Relaxed structures: P21/c Pb2O3(10-1) on Pbam PbZrO3(100)

2 cells of Pb2O3(10-1) on 1 of PbZrO3(100), with [101] along [001]; the film is strained by +4.3% and −3.5% in the plane and +0.2% along its normal. The learned potential PET-MAD placed the film on the substrate, for up to three pairs of terminations. DFT then relaxed up to 6 Å on each side of the interface, with the rest of the substrate held and the rest of the film rigid, and the same atoms of each slab alone.

The interface (168 O, 84 Pb and 28 Zr atoms), relaxed in r2SCAN+rVV10:
280
Lattice="8.193 0 0 0 11.8044 0 0 0 57.6" pbc="T T F"
O 0.012 1.425 6.819
O 4.096 1.377 6.883
Zr 2.069 1.296 7.434
Zr 6.126 1.264 7.422
Pb 8.155 4.048 7.577
Pb 4.178 4.566 7.637
Pb 8.129 7.485 8.283
O 6.296 2.93 8.401
O 1.898 2.95 8.446
O 2.515 5.718 8.62
O 5.843 5.673 8.599
O 2.061 11.709 8.71
O 6.102 11.785 8.797
O 6.601 8.797 8.903
O 1.728 8.575 9.128
O 0.02 4.567 9.797
Pb 3.655 7.378 9.77
O 4.118 3.993 10.017
Zr 2.071 4.438 10.243
Zr 6.157 10.19 10.183
Zr 1.995 10.26 10.203
Zr 6.132 4.52 10.27
O 4.073 9.98 10.357
Pb 8.167 1.464 10.518
Pb 4.146 1.39 10.56
O 8.188 10.736 10.629
O 6.383 2.796 11.463
O 1.809 2.853 11.515
O 2.296 5.982 11.557
O 2.432 0.032 11.673
O 5.747 0.02 11.689
O 5.976 5.851 11.729
O 6.354 9.026 11.931
O 1.865 9.049 11.965
O 0 1.11 12.856
Pb 0 10.284 12.912
Pb 4.096 10.354 12.869
O 4.096 1.858 12.999
Zr 2.051 7.371 13.1
Zr 6.142 7.371 13.1
Zr 2.051 1.469 13.2
Zr 6.142 1.469 13.2
O 4.096 7.76 13.302
Pb 0 4.382 13.389
Pb 4.096 4.452 13.432
O 0 7.013 13.445
O 1.786 3.086 14.439
O 6.407 3.086 14.439
O 2.232 0 14.621
O 5.961 0 14.621
O 2.439 5.902 14.621
O 5.754 5.902 14.621
O 1.786 8.718 14.802
O 6.407 8.718 14.802
O 0 4.792 15.796
Pb 4.096 7.352 15.809
O 4.096 4.045 15.939
Pb 0 7.422 15.852
Zr 2.051 10.335 16.041
Zr 6.142 10.335 16.041
Zr 2.051 4.433 16.141
Zr 6.142 4.433 16.141
O 4.096 9.947 16.242
Pb 0 1.52 16.329
Pb 4.096 1.45 16.372
O 0 10.694 16.385
O 1.786 2.816 17.379
O 6.407 2.816 17.379
O 2.439 0 17.561
O 5.754 0 17.561
O 2.232 5.902 17.561
O 5.961 5.902 17.561
O 1.786 8.989 17.742
O 6.407 8.989 17.742
O 0 1.11 18.737
Pb 4.096 10.354 18.749
Pb 0 10.284 18.792
O 4.096 1.858 18.879
Zr 2.051 7.371 18.981
Zr 6.142 7.371 18.981
Zr 2.051 1.469 19.081
Zr 6.142 1.469 19.081
O 4.096 7.76 19.183
Pb 0 4.382 19.27
Pb 4.096 4.452 19.312
O 0 7.013 19.325
O 1.786 3.086 20.319
O 6.407 3.086 20.319
O 2.232 0 20.501
O 5.961 0 20.501
O 2.439 5.902 20.501
O 5.754 5.902 20.501
O 1.786 8.718 20.683
O 6.407 8.718 20.683
O 0 4.792 21.677
Pb 0 7.422 21.732
Pb 4.096 7.352 21.69
O 4.096 4.045 21.82
Zr 2.051 10.335 21.921
Zr 6.142 10.335 21.921
Zr 2.051 4.433 22.021
Zr 6.142 4.433 22.021
O 4.096 9.947 22.123
Pb 4.085 1.477 22.319
Pb 8.133 1.532 22.28
O 0.001 10.598 22.312
O 1.76 2.811 23.263
O 6.409 2.852 23.327
O 2.156 6.001 23.335
O 2.455 0.004 23.438
O 6.13 5.965 23.392
O 5.713 11.801 23.439
O 1.94 9.043 23.684
O 6.323 9.021 23.695
Pb 4.094 10.398 24.528
O 8.156 1.078 24.584
Pb 8.192 10.221 24.631
O 4.04 1.873 24.826
Zr 2.095 7.318 24.794
Zr 6.181 7.306 24.842
Zr 1.987 1.53 24.951
Zr 6.078 1.532 25.068
O 4.142 7.475 25.143
O 0.072 7.662 25.202
Pb 7.888 4.254 25.323
O 6.532 2.907 26.343
O 2.187 11.735 26.302
O 1.623 2.942 26.369
O 1.884 5.921 26.392
O 6.613 5.965 26.399
O 5.96 11.724 26.429
Pb 3.296 4.19 26.817
O 2.124 8.667 26.778
O 6.135 8.662 26.821
Pb 0.101 7.071 27.384
Pb 4.134 7.507 27.467
Zr 2.027 10.431 27.651
Zr 6.161 10.382 27.753
O 4.061 9.928 28.257
O 0.011 10.318 28.277
O 2.721 5.353 29.405
O 3.967 2.483 29.486
O 2.306 11.307 29.646
O 5.869 10.951 29.895
O 4.31 7.899 30.147
O 5.984 5.09 30.28
Pb 6.009 1.323 30.515
Pb 2.423 1.484 30.486
Pb 4 10.044 30.517
Pb 0.144 4.181 30.644
Pb 2.371 7.071 30.603
Pb 6.492 7.203 30.571
Pb 4.086 4.324 30.709
Pb 0.183 10.485 30.68
O 0.485 1.075 31.137
O 2.094 9.091 31.221
O 0.521 6.321 31.299
O 2.268 3.39 31.574
O 3.887 0.476 31.695
O 3.417 6.074 32.184
O 4.992 3.309 32.463
O 4.8 9.379 32.528
O 6.378 0.536 32.819
O 6.313 6.552 32.825
O 7.9 3.725 32.943
O 7.964 9.538 33.161
Pb 0.238 1.543 33.515
Pb 4.543 1.447 33.597
Pb 4.489 7.402 33.572
Pb 0.268 7.401 33.675
Pb 2.312 4.434 33.905
Pb 6.194 4.5 33.9
Pb 6.219 10.37 33.922
Pb 2.354 10.38 33.968
O 2.761 2.143 34.414
O 2.738 8.193 34.445
O 4.422 5.424 34.665
O 4.422 11.326 34.665
O 5.755 2.556 35.043
O 5.755 8.458 35.043
O 7.2 5.508 35.637
O 7.2 11.41 35.637
O 0.339 2.461 36.043
O 0.339 8.364 36.043
O 1.953 5.151 36.292
O 1.953 11.053 36.292
Pb 2.422 1.481 36.732
Pb 6.713 1.518 36.745
Pb 2.422 7.383 36.732
Pb 6.713 7.42 36.745
Pb 0.189 4.403 37.157
Pb 4.475 4.436 37.179
Pb 0.189 10.305 37.157
Pb 4.475 10.338 37.179
O 4.952 0.766 37.615
O 4.952 6.668 37.615
O 6.564 3.462 37.859
O 6.564 9.364 37.859
O 7.899 0.417 38.261
O 7.899 6.319 38.261
O 1.143 3.367 38.865
O 1.143 9.269 38.865
O 2.478 0.5 39.243
O 2.478 6.402 39.243
O 4.128 3.71 39.513
O 4.128 9.612 39.513
Pb 4.585 1.471 39.943
Pb 4.585 7.374 39.943
Pb 0.674 1.454 39.963
Pb 0.674 7.356 39.963
Pb 6.639 4.446 40.385
Pb 2.355 4.467 40.367
Pb 6.639 10.348 40.385
Pb 2.355 10.369 40.367
O 7.095 2.21 40.819
O 7.095 8.112 40.819
O 0.554 5.424 41.089
O 0.554 11.326 41.089
O 1.888 2.556 41.466
O 1.888 8.458 41.466
O 3.333 5.508 42.061
O 3.333 11.41 42.061
O 4.665 2.461 42.467
O 4.665 8.364 42.467
O 6.278 5.151 42.716
O 6.278 11.053 42.716
Pb 2.845 1.518 43.169
Pb 6.747 1.481 43.156
Pb 2.845 7.42 43.169
Pb 6.747 7.383 43.156
Pb 0.607 4.436 43.603
Pb 4.514 4.403 43.581
Pb 0.607 10.338 43.603
Pb 4.514 10.305 43.581
O 1.085 0.766 44.038
O 1.085 6.668 44.038
O 2.696 3.462 44.282
O 2.696 9.364 44.282
O 4.031 0.417 44.685
O 4.031 6.319 44.685
O 5.468 3.367 45.288
O 5.468 9.269 45.288
O 6.803 0.5 45.666
O 6.803 6.402 45.666
O 0.298 3.725 45.858
O 0.298 9.627 45.858
Pb 5.027 1.428 46.431
Pb 0.691 1.47 46.366
Pb 5.027 7.331 46.431
Pb 0.691 7.372 46.366
Pb 6.736 4.456 46.735
Pb 6.736 10.358 46.735
Pb 2.79 4.346 46.831
Pb 2.79 10.248 46.831
O 3.322 2.159 47.406
O 3.322 8.062 47.406
O 4.925 5.314 47.546
O 4.925 11.216 47.546
O 6.378 2.559 47.802
O 6.378 8.461 47.802
O 7.745 5.704 48.26
O 7.745 11.606 48.26
O 0.918 2.767 48.796
O 0.918 8.669 48.796
O 2.593 5.271 49.201
O 2.593 11.173 49.201
Pb 7.255 1.733 49.644
Pb 7.255 7.635 49.644
Pb 2.778 1.63 49.739
Pb 2.778 7.532 49.739
Pb 0.631 4.695 49.796
Pb 0.631 10.597 49.796
Pb 4.997 4.715 49.863
Pb 4.997 10.617 49.863
O 5.429 0.918 50.219
O 5.429 6.821 50.219
O 7.136 3.696 50.583
O 7.136 9.598 50.583
O 0.602 0.703 50.746
O 0.602 6.605 50.746

The strained slab of P21/c Pb2O3(10-1) alone (84 O and 56 Pb atoms), relaxed in r2SCAN+rVV10:
140
Lattice="8.193 0 0 0 11.8044 0 0 0 34.56" pbc="T T F"
O 2.416 5.18 6.714
O 2.417 11.082 6.714
O 4.05 2.171 6.868
O 4.05 8.073 6.868
O 5.758 4.968 7.247
O 5.759 10.871 7.247
Pb 6.191 1.162 7.588
Pb 6.191 7.064 7.588
Pb 2.373 1.184 7.675
Pb 0.246 4.26 7.698
Pb 2.373 7.086 7.675
Pb 0.246 10.162 7.698
Pb 3.944 4.136 7.813
Pb 3.944 10.038 7.813
O 0.428 0.578 8.277
O 0.428 6.48 8.277
O 2.083 3.124 8.655
O 2.083 9.026 8.655
O 3.481 0.198 9.192
O 3.481 6.1 9.192
O 4.815 3.327 9.658
O 4.815 9.229 9.659
O 6.277 0.572 9.906
O 6.277 6.473 9.906
O 7.863 3.699 10.031
O 7.863 9.601 10.031
Pb 0.212 1.528 10.62
Pb 0.212 7.43 10.62
Pb 4.467 1.426 10.726
Pb 4.467 7.328 10.726
Pb 6.177 4.454 11.009
Pb 6.177 10.356 11.009
Pb 2.321 4.412 11.084
Pb 2.321 10.313 11.084
O 2.722 2.173 11.599
O 2.722 8.075 11.599
O 4.403 5.378 11.78
O 4.403 11.281 11.78
O 5.736 2.51 12.158
O 5.736 8.412 12.158
O 7.181 5.463 12.753
O 7.181 11.365 12.753
O 0.32 2.416 13.159
O 0.32 8.318 13.159
O 1.934 5.105 13.408
O 1.934 11.008 13.408
Pb 2.403 1.436 13.848
Pb 2.403 7.338 13.848
Pb 6.694 1.473 13.861
Pb 6.694 7.375 13.861
Pb 0.17 4.358 14.273
Pb 4.456 4.39 14.294
Pb 0.17 10.26 14.273
Pb 4.456 10.292 14.294
O 4.933 0.721 14.73
O 4.933 6.623 14.73
O 6.544 3.417 14.974
O 6.544 9.319 14.974
O 7.88 0.371 15.377
O 7.88 6.274 15.377
O 1.124 3.322 15.98
O 1.124 9.224 15.98
O 2.459 0.455 16.358
O 2.459 6.357 16.358
O 4.109 3.665 16.628
O 4.109 9.567 16.628
Pb 0.655 1.408 17.078
Pb 4.566 1.426 17.059
Pb 0.655 7.31 17.078
Pb 4.566 7.328 17.059
Pb 2.336 4.422 17.482
Pb 6.619 4.401 17.5
Pb 2.336 10.324 17.482
Pb 6.619 10.303 17.5
O 7.076 2.165 17.934
O 7.076 8.067 17.934
O 0.535 5.378 18.204
O 0.535 11.281 18.204
O 1.868 2.51 18.582
O 1.868 8.412 18.582
O 3.313 5.463 19.176
O 3.313 11.365 19.176
O 4.645 2.416 19.582
O 4.645 8.318 19.582
O 6.259 5.105 19.831
O 6.259 11.008 19.831
Pb 6.728 1.436 20.271
Pb 2.826 1.473 20.284
Pb 6.728 7.338 20.271
Pb 2.826 7.375 20.284
Pb 0.588 4.39 20.718
Pb 4.495 4.358 20.696
Pb 0.588 10.292 20.718
Pb 4.495 10.26 20.696
O 1.065 0.721 21.154
O 1.065 6.623 21.154
O 2.676 3.417 21.398
O 2.676 9.319 21.398
O 4.012 0.371 21.8
O 4.012 6.274 21.8
O 5.449 3.322 22.404
O 5.449 9.224 22.404
O 6.784 0.455 22.781
O 6.784 6.357 22.781
O 0.279 3.68 22.973
O 0.279 9.582 22.973
Pb 0.672 1.425 23.481
Pb 5.008 1.383 23.547
Pb 0.672 7.327 23.481
Pb 5.008 7.285 23.547
Pb 2.771 4.301 23.947
Pb 6.717 4.411 23.851
Pb 2.771 10.203 23.947
Pb 6.717 10.313 23.851
O 3.303 2.114 24.522
O 3.303 8.016 24.522
O 4.905 5.269 24.662
O 4.905 11.171 24.662
O 6.358 2.514 24.917
O 6.358 8.416 24.917
O 7.725 5.659 25.375
O 7.725 11.561 25.375
O 0.899 2.721 25.912
O 0.899 8.624 25.912
O 2.574 5.226 26.317
O 2.574 11.128 26.317
Pb 7.236 1.688 26.759
Pb 7.236 7.59 26.759
Pb 2.759 1.585 26.854
Pb 0.611 4.649 26.911
Pb 2.759 7.487 26.854
Pb 0.611 10.552 26.911
Pb 4.977 4.67 26.978
Pb 4.977 10.572 26.978
O 5.409 0.873 27.334
O 5.409 6.775 27.334
O 7.117 3.65 27.698
O 7.117 9.552 27.698
O 0.583 0.658 27.862
O 0.583 6.56 27.862

The interface (168 O, 84 Pb and 28 Zr atoms), relaxed in r2SCAN+rVV10:
280
Lattice="8.193 0 0 0 11.8044 0 0 0 57.6" pbc="T T F"
O 0.007 1.377 6.799
O 4.104 1.502 6.854
Zr 2.041 1.475 7.392
Zr 6.163 1.473 7.392
Pb 8.182 10.057 7.476
Pb 4.089 4.586 7.666
O 2.058 3.02 8.503
O 6.141 3.011 8.512
O 6.246 11.742 8.588
O 1.964 11.758 8.604
O 2.587 5.87 8.795
O 5.597 5.867 8.795
O 1.409 8.964 8.778
O 6.775 8.955 8.779
Pb 4.096 7.162 9.942
Pb 8.192 7.52 9.878
O 4.095 3.99 10.142
O 8.192 4.584 10.137
Zr 1.996 4.463 10.18
Zr 6.194 4.461 10.179
Zr 2.071 10.354 10.152
Zr 6.12 10.352 10.153
O 4.096 9.983 10.272
Pb 8.191 1.55 10.42
Pb 4.093 1.709 10.49
O 0 10.818 10.564
O 1.896 2.721 11.409
O 6.296 2.724 11.413
O 2.292 5.879 11.664
O 5.897 5.881 11.663
O 1.703 8.872 11.681
O 6.491 8.872 11.679
O 2.407 11.7 11.726
O 5.786 11.702 11.721
O 0 1.11 12.8
Pb 4.096 10.354 12.813
O 4.096 1.858 12.943
Pb 0 10.284 12.856
Zr 2.051 7.371 13.045
Zr 6.142 7.371 13.045
Zr 2.051 1.469 13.145
Zr 6.142 1.469 13.145
O 4.096 7.76 13.246
Pb 0 4.382 13.333
Pb 4.096 4.452 13.376
O 0 7.013 13.389
O 1.786 3.086 14.383
O 6.407 3.086 14.383
O 2.232 0 14.565
O 5.961 0 14.565
O 2.439 5.902 14.565
O 5.754 5.902 14.565
O 1.786 8.718 14.746
O 6.407 8.718 14.746
O 0 4.792 15.741
Pb 0 7.422 15.796
Pb 4.096 7.352 15.753
O 4.096 4.045 15.883
Zr 2.051 10.335 15.985
Zr 6.142 10.335 15.985
Zr 2.051 4.433 16.085
Zr 6.142 4.433 16.085
O 4.096 9.947 16.186
Pb 0 1.52 16.274
Pb 4.096 1.45 16.316
O 0 10.694 16.329
O 1.786 2.816 17.323
O 6.407 2.816 17.323
O 2.439 0 17.505
O 5.754 0 17.505
O 2.232 5.902 17.505
O 5.961 5.902 17.505
O 1.786 8.989 17.687
O 6.407 8.989 17.687
O 0 1.11 18.681
Pb 0 10.284 18.736
Pb 4.096 10.354 18.694
O 4.096 1.858 18.823
Zr 2.051 7.371 18.925
Zr 6.142 7.371 18.925
Zr 2.051 1.469 19.025
Zr 6.142 1.469 19.025
O 4.096 7.76 19.127
Pb 0 4.382 19.214
Pb 4.096 4.452 19.256
O 0 7.013 19.269
O 1.786 3.086 20.264
O 6.407 3.086 20.264
O 2.232 0 20.445
O 5.961 0 20.445
O 2.439 5.902 20.445
O 5.754 5.902 20.445
O 1.786 8.718 20.627
O 6.407 8.718 20.627
O 0 4.792 21.621
Pb 4.096 7.352 21.634
Pb 0 7.422 21.677
O 4.096 4.045 21.764
Zr 2.051 10.335 21.865
Zr 6.142 10.335 21.865
Zr 2.051 4.433 21.965
Zr 6.142 4.433 21.965
Pb 4.107 1.341 22.095
O 4.096 9.947 22.067
Pb 8.186 1.456 22.232
O -0.001 10.625 22.229
O 2.391 0.134 23.247
O 5.815 0.138 23.246
O 2.256 5.942 23.346
O 1.643 2.955 23.355
O 6.551 2.951 23.353
O 5.94 5.914 23.374
O 1.893 9.123 23.626
O 6.3 9.115 23.646
O 0.002 0.961 24.539
Pb 4.097 10.062 24.524
Pb 8.189 10.232 24.606
O 4.104 1.867 24.704
O 4.106 7.775 24.684
Zr 2.006 7.366 24.811
Zr 2.117 1.447 24.855
Zr 6.095 1.451 24.872
O 0.001 7.337 24.95
Zr 6.174 7.337 24.852
Pb 0.009 4.239 25.029
Pb 4.092 4.656 25.013
O 1.47 2.872 26.186
O 6.754 2.862 26.21
O 2.587 5.956 26.199
O 5.527 5.959 26.243
O 6.082 11.782 26.347
O 2.068 0.02 26.377
O 2.322 8.819 26.506
O 6.044 8.727 26.588
Pb 0.059 1.712 27.429
Pb 3.984 7.153 27.413
Zr 6.147 10.313 27.625
Zr 2.145 10.362 27.675
O 8.153 10.774 28.117
O 4.167 10.378 28.284
O 1.316 8.927 29.279
O 0.406 2.925 29.582
O 2.078 11.621 29.711
O 2.136 5.694 29.893
O 6.456 9.766 30.04
O 3.682 2.481 30.23
Pb 0.252 10.543 30.29
Pb 4.118 4.574 30.453
Pb 5.964 7.548 30.504
Pb 4.239 10.757 30.546
Pb 0.32 4.803 30.608
Pb 1.817 1.72 30.733
Pb 6.281 1.897 30.705
O 3.921 8.537 30.719
Pb 1.995 7.69 30.786
O 6.604 4.113 31.307
O 8.145 0.64 31.391
O 0.037 6.815 31.377
O 1.372 3.713 32.107
O 1.183 9.636 32.058
O 2.57 0.97 32.655
O 2.575 6.887 32.715
O 4.146 4.043 32.822
O 5.704 7.145 32.889
O 5.751 1.306 33.017
O 4.229 10.008 33.065
Pb 6.247 4.989 33.568
Pb 2.304 10.799 33.609
Pb 2.353 4.923 33.654
Pb 6.335 11.017 33.729
Pb 0.23 7.869 33.936
Pb 4.072 7.987 33.926
Pb 0.247 2.049 33.996
Pb 4.025 2.037 33.958
O 0.564 5.61 34.498
O 0.582 11.589 34.536
O 2.259 2.983 34.711
O 2.259 8.885 34.711
O 3.593 0.115 35.089
O 3.593 6.017 35.089
O 5.038 3.067 35.683
O 5.038 8.97 35.683
O 6.37 0.021 36.089
O 6.37 5.923 36.089
O 7.983 2.71 36.338
O 7.983 8.612 36.338
Pb 0.259 4.943 36.778
Pb 4.551 4.98 36.791
Pb 0.259 10.845 36.778
Pb 4.551 10.882 36.791
Pb 2.312 1.995 37.225
Pb 6.22 1.963 37.203
Pb 2.312 7.897 37.225
Pb 6.22 7.865 37.203
O 2.79 4.228 37.66
O 2.79 10.13 37.66
O 4.401 1.021 37.904
O 4.401 6.924 37.904
O 5.737 3.878 38.307
O 5.737 9.781 38.307
O 7.173 0.926 38.911
O 7.173 6.829 38.911
O 0.316 3.962 39.288
O 0.316 9.864 39.288
O 1.966 1.27 39.559
O 1.966 7.172 39.559
Pb 2.422 4.933 39.989
Pb 6.705 4.915 40.009
Pb 2.422 10.835 39.989
Pb 6.705 10.817 40.009
Pb 0.192 2.027 40.413
Pb 4.476 2.005 40.43
Pb 0.192 7.929 40.413
Pb 4.476 7.907 40.43
O 4.933 5.671 40.864
O 4.933 11.574 40.864
O 6.585 2.983 41.135
O 6.585 8.885 41.135
O 7.918 0.115 41.512
O 7.918 6.017 41.512
O 1.17 3.067 42.107
O 1.17 8.97 42.107
O 2.502 0.021 42.512
O 2.502 5.923 42.512
O 4.115 2.71 42.761
O 4.115 8.612 42.761
Pb 4.584 4.943 43.202
Pb 0.683 4.98 43.215
Pb 4.584 10.845 43.202
Pb 0.683 10.882 43.215
Pb 2.352 1.963 43.627
Pb 6.637 1.995 43.648
Pb 2.352 7.865 43.627
Pb 6.637 7.897 43.648
O 7.115 4.228 44.084
O 7.115 10.13 44.084
O 0.533 1.021 44.328
O 0.533 6.924 44.328
O 1.869 3.878 44.731
O 1.869 9.781 44.731
O 3.305 0.926 45.334
O 3.305 6.829 45.334
O 4.641 3.962 45.712
O 4.641 9.864 45.712
O 6.329 1.284 45.904
O 6.329 7.187 45.904
Pb 6.721 4.932 46.412
Pb 6.721 10.834 46.412
Pb 2.864 4.89 46.477
Pb 2.864 10.792 46.477
Pb 4.573 2.016 46.781
Pb 4.573 7.918 46.781
Pb 0.627 1.906 46.877
Pb 0.627 7.808 46.877
O 1.16 5.621 47.452
O 1.16 11.523 47.452
O 2.762 2.874 47.592
O 2.762 8.776 47.592
O 4.215 0.118 47.847
O 4.215 6.02 47.847
O 5.582 3.263 48.306
O 5.582 9.165 48.306
O 6.948 0.326 48.842
O 6.948 6.228 48.842
O 0.43 2.83 49.247
O 0.43 8.732 49.247
Pb 5.092 5.194 49.689
Pb 5.092 11.097 49.689
Pb 6.661 2.254 49.841
Pb 0.616 5.092 49.785
Pb 6.661 8.156 49.841
Pb 0.616 10.994 49.785
Pb 2.834 2.275 49.909
Pb 2.834 8.177 49.909
O 3.266 4.38 50.264
O 3.266 10.282 50.264
O 4.974 1.255 50.629
O 4.974 7.157 50.629
O 6.633 4.165 50.792
O 6.633 10.067 50.792
